Relaxed point defects in SiCa2 (Fm-3m)

Each is one defect in a periodic cell, named by the atoms that it adds and removes. Nearby atoms may have rearranged, and its site needn't be the most stable one. Unless it was free, the lattice is the bulk crystal's, which may come from another functional.

One interstitial Si atom (Ca32Si17, charge -2), relaxed in r2SCAN:
49
Lattice="-7.1599 7.1599 -7.1599 7.1599 7.1599 -7.1599 -7.1599 -7.1599 -7.1599" pbc="T T T"
Ca -8.892 5.315 -19.594
Si -7.178 3.466 -17.783
Ca -5.459 1.752 -16.066
Ca -8.954 5.331 -16.07
Ca -5.339 8.951 -16.136
Ca -5.416 5.408 -16.009
Si -10.757 3.55 -14.325
Si -3.682 3.686 -14.305
Si 0.554 13.562 -13.732
Ca -5.313 -1.735 -12.58
Ca -12.567 1.609 -12.572
Ca -1.864 1.829 -12.617
Ca 1.762 8.829 -12.553
Ca -8.969 1.801 -12.497
Ca -5.403 1.833 -12.522
Ca -5.419 5.427 -12.467
Ca -1.817 5.377 -12.545
Ca -1.778 8.941 -12.501
Ca 2.165 12.134 -12.147
Si -7.146 -3.464 -10.852
Si -0.004 3.551 -10.76
Si -10.656 0.02 -10.661
Si -3.579 0.003 -10.748
Si -7.16 3.61 -10.722
Si -3.582 7.16 -10.737
Ca -9.313 -4.992 -9.323
Ca -5.381 -1.774 -8.982
Ca -1.741 1.731 -9.017
Ca -1.756 5.33 -8.961
Ca 1.808 5.365 -8.988
Ca -8.921 -1.666 -8.927
Ca -5.342 1.79 -8.938
Ca -8.903 1.885 -8.902
Ca -5.297 5.339 -8.868
Ca 5.404 5.549 -8.914
Ca -1.849 8.894 -8.903
Si -7.704 -6.42 -7.74
Si -7.157 0.001 -7.159
Si 0.001 0.002 -7.16
Si -3.472 3.478 -7.182
Si 3.597 3.611 -7.161
Si 0.002 7.162 -7.162
Ca -1.745 1.758 -5.473
Ca -5.417 -1.894 -5.42
Ca 1.794 1.833 -5.41
Ca -1.697 5.415 -5.421
Ca -1.821 -1.786 -5.347
Si -3.664 -0.019 -3.666
Ca 1.729 1.849 -1.886

One interstitial Si atom (Ca32Si17, charge -1, atomic moments summing to 0.3 μB), relaxed in r2SCAN:
49
Lattice="-7.1599 7.1599 -7.1599 7.1599 7.1599 -7.1599 -7.1599 -7.1599 -7.1599" pbc="T T T"
Ca -5.421 8.762 -19.738
Ca -8.899 5.306 -19.602
Si -7.173 3.491 -17.792
Ca -2.166 2.182 -16.484
Ca -5.47 1.758 -16.066
Ca -8.958 5.324 -16.066
Ca -5.337 8.96 -16.137
Ca -5.412 5.403 -16.008
Si -0.546 0.79 -14.825
Si -10.761 3.542 -14.323
Si -3.684 3.674 -14.307
Ca -1.898 1.882 -12.564
Ca -8.973 1.805 -12.498
Ca -5.419 1.834 -12.524
Ca -5.414 5.418 -12.482
Ca -1.815 5.384 -12.544
Ca -1.78 8.947 -12.504
Si -0.003 3.549 -10.755
Si -10.663 0.018 -10.664
Si -3.575 0.003 -10.746
Si -7.158 3.617 -10.728
Si -3.585 7.161 -10.737
Ca -5.38 -1.783 -8.979
Ca -1.744 1.743 -9.001
Ca -1.742 5.327 -8.96
Ca 1.815 5.359 -8.984
Ca -8.924 -1.667 -8.926
Ca -5.346 1.781 -8.939
Ca -8.903 1.898 -8.905
Ca -5.258 5.282 -8.92
Ca 5.416 5.553 -8.899
Ca -1.844 8.904 -8.906
Si -7.16 -0.001 -7.16
Si 0.001 0.001 -7.16
Si -3.474 3.487 -7.178
Si 3.6 3.616 -7.159
Si 0 7.159 -7.162
Si -6.606 6.357 -6.651
Ca -1.748 1.762 -5.473
Ca -5.414 -1.9 -5.417
Ca -5.397 1.666 -5.398
Ca 1.798 1.837 -5.415
Ca -1.689 5.406 -5.417
Ca 1.845 5.416 -5.417
Ca -1.824 -1.795 -5.349
Ca -4.984 4.97 -4.99
Si -3.655 -0.015 -3.659
Si 0.012 3.672 -3.689
Ca 1.737 1.859 -1.884

Si in place of one Ca atom (Ca31Si17, charge -2), loosely relaxed in r2SCAN:
48
Lattice="-7.1599 7.1599 -7.1599 7.1599 7.1599 -7.1599 -7.1599 -7.1599 -7.1599" pbc="T T T"
Ca -8.915 5.385 -19.671
Ca -5.32 5.696 -19.547
Si -3.37 6.934 -17.686
Ca -5.35 8.791 -16.499
Ca -8.818 5.468 -16.204
Ca -8.876 1.849 -16.119
Ca -5.307 5.3 -16.035
Si -3.553 10.722 -14.352
Si -3.648 3.539 -14.28
Si -7.088 7.191 -14.327
Si -0.04 0.156 -14.195
Ca -8.881 5.368 -12.59
Ca -9.836 1.753 -12.543
Ca -5.706 1.774 -12.51
Ca -2.01 1.792 -12.523
Ca -5.347 5.362 -12.452
Ca -1.796 5.409 -12.504
Ca -5.323 8.944 -12.536
Ca -1.743 8.963 -12.52
Ca -8.868 -1.812 -12.448
Si 1.002 1.552 -12.325
Si -0.061 3.46 -10.903
Si -3.637 0.038 -10.772
Si 0.076 10.749 -10.773
Si -7.206 3.64 -10.658
Si -3.569 7.182 -10.684
Ca -5.298 -1.716 -9.022
Ca -1.758 1.779 -8.951
Ca -1.849 5.343 -8.963
Ca 1.753 5.275 -9.019
Ca -8.883 1.71 -8.943
Ca -5.333 1.851 -8.942
Ca -5.404 5.441 -8.864
Ca 5.323 5.383 -8.915
Ca 1.815 8.874 -8.937
Ca -8.821 -1.911 -8.838
Ca -5.326 -5.26 -8.616
Si -3.401 -3.38 -7.366
Si -0.053 7.081 -7.214
Si -7.1 -0.029 -7.125
Si -3.563 3.609 -7.132
Ca -5.34 -2.139 -5.484
Ca -5.329 1.765 -5.356
Ca -1.742 1.775 -5.368
Ca 1.84 5.366 -5.429
Si -3.565 -0.062 -3.592
Si 0.071 3.539 -3.55
Ca -1.787 1.765 -1.82

Si in place of one Ca atom (Ca31Si17, charge -1, atomic moments summing to 0.3 μB), relaxed in r2SCAN:
48
Lattice="-7.1599 7.1599 -7.1599 7.1599 7.1599 -7.1599 -7.1599 -7.1599 -7.1599" pbc="T T T"
Ca -8.965 5.352 -19.664
Ca -5.365 5.375 -19.632
Si -3.693 7.126 -17.877
Ca -5.397 5.327 -16.065
Ca -1.806 5.334 -16.082
Ca -5.376 8.896 -16.143
Si -3.613 3.564 -14.304
Si -3.581 10.731 -14.33
Si 0.069 0.116 -14.093
Ca -9.591 1.85 -12.613
Ca -8.886 5.418 -12.576
Ca -1.774 8.927 -12.564
Ca -8.932 -1.752 -12.501
Ca -5.601 1.79 -12.531
Ca -1.887 1.779 -12.506
Ca -5.338 5.376 -12.486
Ca -1.749 5.365 -12.516
Ca -5.364 8.952 -12.399
Si 1.364 1.508 -12.265
Si -3.63 0.047 -10.79
Si 0.032 3.376 -10.833
Si 0.047 10.704 -10.792
Si -7.163 -3.565 -10.691
Si -7.217 3.622 -10.701
Si -3.554 7.151 -10.689
Ca -1.682 -1.68 -9.068
Ca -5.343 -1.716 -9.022
Ca -8.934 1.756 -8.997
Ca -5.388 1.84 -8.96
Ca 1.77 5.35 -9.016
Ca 1.827 8.909 -8.957
Ca -1.717 8.989 -9.005
Ca -1.811 1.761 -8.925
Ca -1.817 5.34 -8.945
Ca -5.388 5.436 -8.923
Ca 5.348 5.361 -8.926
Ca -5.286 -5.258 -8.536
Si -3.359 -3.345 -7.406
Si -7.168 -0.053 -7.18
Si -0.058 7.122 -7.201
Si 0.047 0.048 -7.13
Si -3.584 3.579 -7.147
Ca -5.302 -2.26 -5.486
Ca -5.364 1.634 -5.373
Ca 1.775 5.379 -5.42
Ca -1.773 1.818 -5.34
Si -3.546 -0.054 -3.563
Ca -1.741 1.776 -1.776

One interstitial Ca atom (Ca73Si36, charge +2), relaxed in r2SCAN:
109
Lattice="0 -7.1599 14.3198 14.3198 0 7.1599 -7.1599 14.3198 0" pbc="T T T"
Ca 1.788 1.787 1.796
Ca -1.788 5.364 1.79
Ca -1.784 8.944 1.811
Ca -5.377 12.536 1.807
Si 3.585 -0.01 3.573
Si -0.007 3.581 3.594
Si -3.579 7.159 3.579
Si -0.014 10.743 3.569
Ca -1.785 5.378 5.35
Ca 1.8 8.971 5.35
Ca 1.811 -1.811 5.359
Ca -1.783 1.782 5.353
Ca 1.798 1.785 5.366
Ca 5.376 1.784 5.375
Ca 8.949 1.782 5.373
Ca 1.801 5.372 5.372
Ca 5.365 5.363 5.374
Ca 5.354 8.942 5.377
Ca -5.372 8.953 5.365
Ca -1.789 8.958 5.368
Ca -1.787 12.53 5.378
Ca 1.783 12.533 5.371
Si 0.033 -0.033 7.128
Si 10.737 3.591 7.145
Si 0.03 7.191 7.126
Si 7.16 -0.001 7.16
Si 14.287 0.032 7.192
Si 3.575 3.574 7.169
Si 7.13 7.126 7.194
Si -3.579 10.726 7.175
Si 3.586 10.743 7.152
Si -3.581 3.579 7.309
Ca -1.675 1.677 8.838
Ca -1.678 5.482 8.836
Ca 5.371 -1.784 8.947
Ca 8.945 -1.785 8.945
Ca 1.813 1.783 8.942
Ca 5.378 1.785 8.949
Ca 8.947 1.788 8.943
Ca 1.807 5.376 8.943
Ca 5.363 8.946 8.949
Ca -5.377 8.969 8.948
Ca -1.782 8.971 8.948
Ca 1.794 8.955 8.946
Ca 1.799 -1.788 8.95
Ca 12.509 1.81 8.96
Ca 5.361 5.348 8.97
Ca 8.949 5.361 8.952
Ca 8.942 8.94 8.97
Ca 5.363 12.533 8.954
Si -0.001 -3.58 10.74
Si 3.571 0.014 10.738
Si 10.735 0.009 10.746
Ca -3.581 3.579 10.742
Si -0.148 3.579 10.741
Si 7.174 3.577 10.75
Si -3.581 7.008 10.741
Si 3.567 7.151 10.742
Si -0.009 10.734 10.736
Si 7.167 10.739 10.727
Ca 1.78 -5.351 12.538
Ca -1.784 -1.81 12.536
Ca 1.795 -1.791 12.531
Ca 5.351 -1.799 12.509
Ca 8.946 -1.795 12.524
Ca 12.532 -1.788 12.524
Ca 1.811 1.783 12.537
Ca 5.374 1.788 12.521
Ca 8.944 1.781 12.508
Ca 1.811 5.377 12.539
Ca 5.371 5.372 12.526
Ca 8.945 5.375 12.508
Ca -1.783 8.965 12.536
Ca 1.788 8.957 12.534
Ca 5.353 8.967 12.512
Ca -1.674 1.676 12.644
Ca -5.485 5.482 12.642
Ca -1.676 5.482 12.645
Si -3.58 3.578 14.169
Si 3.579 -3.593 14.31
Si 10.741 -3.568 14.329
Si 7.128 -0.032 14.288
Si 3.581 3.578 14.319
Si 7.129 7.193 14.287
Si 0.033 -0.034 14.353
Si 0.033 7.189 14.354
Ca 8.837 1.676 15.996
Ca 8.836 5.483 15.997
Ca 5.374 -5.365 16.116
Ca 8.97 -5.361 16.131
Ca 1.808 -1.808 16.127
Ca 5.373 -1.798 16.106
Ca 8.944 -1.806 16.104
Ca 12.54 -1.81 16.101
Ca 1.79 1.787 16.113
Ca 5.35 1.781 16.101
Ca -1.786 5.378 16.131
Ca 1.791 5.371 16.118
Ca 5.349 5.375 16.103
Ca 5.365 8.949 16.109
Si 7.169 -3.574 17.904
Si 3.593 0.008 17.898
Si 10.743 0.15 17.9
Si 7.308 3.579 17.899
Si 3.59 7.145 17.903
Ca 12.521 -5.373 19.691
Ca 8.942 -1.813 19.692
Ca 5.347 5.376 19.698
Ca 8.838 1.675 19.803

One Ca vacancy (Ca71Si36, charge -2), relaxed in r2SCAN:
107
Lattice="0 -7.1599 14.3198 14.3198 0 7.1599 -7.1599 14.3198 0" pbc="T T T"
Ca -1.799 5.392 1.839
Ca -1.794 8.948 1.786
Ca -5.368 12.868 1.792
Si -3.615 7.212 3.598
Si 0.025 10.688 3.581
Si 3.701 -0.114 3.698
Si -0.111 3.701 3.693
Ca 1.794 1.795 5.035
Ca 5.359 5.348 5.337
Ca 1.842 -1.796 5.392
Ca 5.398 1.743 5.379
Ca -1.79 1.846 5.387
Ca 8.959 1.797 5.363
Ca -1.84 5.423 5.425
Ca 1.748 5.378 5.381
Ca 1.793 8.924 5.361
Ca 5.364 8.906 5.351
Ca -5.382 8.973 5.419
Ca -1.794 8.952 5.385
Ca -1.736 12.481 5.421
Ca 1.794 12.515 5.362
Si 0.01 0.01 7.13
Si 3.592 3.584 7.115
Si 3.568 10.703 7.143
Si 7.219 0 7.181
Si 10.779 3.591 7.16
Si -0.013 7.177 7.198
Si 7.168 7.176 7.158
Si -3.574 10.721 7.215
Ca 1.815 1.799 8.826
Ca 5.424 1.808 8.93
Ca 9.083 1.81 8.947
Ca 1.79 5.369 8.945
Ca 5.369 5.375 8.914
Ca 8.959 5.421 8.943
Ca 1.789 8.956 8.945
Ca 5.378 8.958 8.946
Ca 5.368 12.521 8.902
Ca 1.79 -1.78 8.956
Ca 5.391 -1.781 8.95
Ca 8.982 -1.779 8.95
Ca -1.781 1.794 8.952
Ca 12.868 1.796 8.951
Ca -1.804 5.382 8.996
Ca -1.795 8.953 8.979
Ca 8.946 9.078 8.969
Ca -5.385 8.956 9.076
Si 7.202 -3.562 10.726
Si 3.604 0.042 10.689
Si 10.797 0.021 10.735
Si 0.001 3.58 10.728
Si 7.18 3.607 10.725
Si 3.582 7.164 10.737
Si 7.16 10.788 10.748
Si -0.005 -3.578 10.775
Si -3.597 7.167 10.79
Ca -1.769 -1.802 12.547
Ca 1.845 -1.773 12.51
Ca 8.999 -1.769 12.519
Ca 12.56 -1.752 12.515
Ca 5.43 -1.732 12.479
Ca -1.787 1.788 12.542
Ca 1.787 1.788 12.479
Ca 5.383 1.818 12.508
Ca 8.968 1.813 12.519
Ca -5.421 5.356 12.523
Ca 1.76 5.378 12.526
Ca 5.358 5.389 12.514
Ca 8.927 5.394 12.537
Ca -1.777 8.997 12.525
Ca 1.788 8.957 12.534
Ca 5.371 8.983 12.523
Ca -1.822 5.389 12.555
Ca 1.792 -5.368 12.864
Si 3.698 -3.462 14.202
Si 10.732 -3.575 14.323
Si 0.004 -0.031 14.311
Si 7.198 0.032 14.295
Si -3.584 3.612 14.323
Si 3.569 3.565 14.295
Si -0.041 7.153 14.316
Si 7.14 7.177 14.336
Si 10.717 3.607 14.351
Ca 5.039 -5.372 16.106
Ca 8.827 -5.388 16.102
Ca 1.795 -2.12 16.108
Ca 5.392 -1.78 16.054
Ca 8.958 -1.79 16.109
Ca 12.548 -1.786 16.112
Ca 1.79 1.665 16.091
Ca 5.364 1.779 16.088
Ca 8.954 1.794 16.107
Ca 1.773 5.324 16.093
Ca 5.352 5.365 16.081
Ca 8.933 5.384 16.123
Ca 5.325 8.959 16.114
Ca -1.779 5.351 16.158
Si 7.133 -3.582 17.893
Si 3.579 -0.048 17.88
Si 10.746 0.003 17.899
Si 7.138 3.551 17.87
Si 3.534 7.143 17.86
Ca 5.323 5.318 19.636
Ca 12.513 -5.417 19.675
Ca 8.958 -1.8 19.688
Ca 8.953 1.789 19.692
Si 7.045 7.05 21.365
